Relaxed point defects in Rb2ZnCdH2Te2 (Pmc21)

Each is one defect in a periodic cell, named by the atoms that it adds and removes. Nearby atoms may have rearranged, and its site needn't be the most stable one. Unless it was free, the lattice is the bulk crystal's, which may come from another functional.

One Zn vacancy (Cd8H16Rb16Te16Zn7), relaxed in r2SCAN+rVV10:
63
Lattice="8.985 -7.8038 0 -8.985 -7.8038 0 0 -15.6075 -12.7686" pbc="T T T"
Cd -2.258 -19.486 -12.752
Cd 2.258 -19.486 -12.752
Cd -2.416 -27.283 -12.687
Cd 2.416 -27.283 -12.687
Zn -4.498 -23.493 -12.744
Zn 4.498 -23.493 -12.744
Zn 0 -23.407 -12.727
H -4.417 -23.435 -11.125
H 0 -23.413 -11.113
H 4.417 -23.435 -11.125
H -6.709 -19.551 -10.898
H -2.257 -19.564 -10.94
H 2.257 -19.564 -10.94
H 6.709 -19.551 -10.898
Rb -2.224 -24.673 -9.98
Rb 2.224 -24.673 -9.98
Rb -2.307 -16.922 -10.023
Rb 2.307 -16.922 -10.023
Rb -4.45 -20.906 -9.893
Rb 0 -20.86 -9.921
Rb 4.45 -20.906 -9.893
Rb 0 -12.984 -9.848
Te 0 -18.11 -7.45
Te -4.499 -18.137 -7.409
Te 4.499 -18.137 -7.409
Te 0 -10.321 -7.383
Te -2.243 -22.213 -7.314
Te 2.243 -22.213 -7.314
Te -2.246 -14.439 -7.339
Te 2.246 -14.439 -7.339
Zn -4.507 -15.662 -6.369
Zn 0 -15.658 -6.368
Zn 4.507 -15.662 -6.369
Zn 0 -7.814 -6.375
Cd -2.229 -19.497 -6.341
Cd 2.229 -19.497 -6.341
Cd -2.256 -11.74 -6.339
Cd 2.256 -11.74 -6.339
H -4.498 -15.65 -4.758
H 4.498 -15.65 -4.758
H 0 -15.648 -4.757
H 0 -7.807 -4.762
H -6.773 -11.69 -4.545
H -2.239 -11.749 -4.539
H 2.239 -11.749 -4.539
H 6.773 -11.69 -4.545
Rb -2.262 -14.417 -3.597
Rb 2.262 -14.417 -3.597
Rb 0 -10.31 -3.608
Rb -2.242 -6.546 -3.61
Rb 2.242 -6.546 -3.61
Rb 0 -18.156 -3.388
Rb -4.507 -10.395 -3.447
Rb 4.507 -10.395 -3.447
Te 0 -12.88 -1.03
Te -4.474 -5.376 -1.014
Te 4.474 -5.376 -1.014
Te 0 -5.332 -1.003
Te -6.709 -9.003 -0.874
Te -2.205 -9.036 -0.94
Te 2.205 -9.036 -0.94
Te 6.709 -9.003 -0.874
H 0 -14.478 -0.538
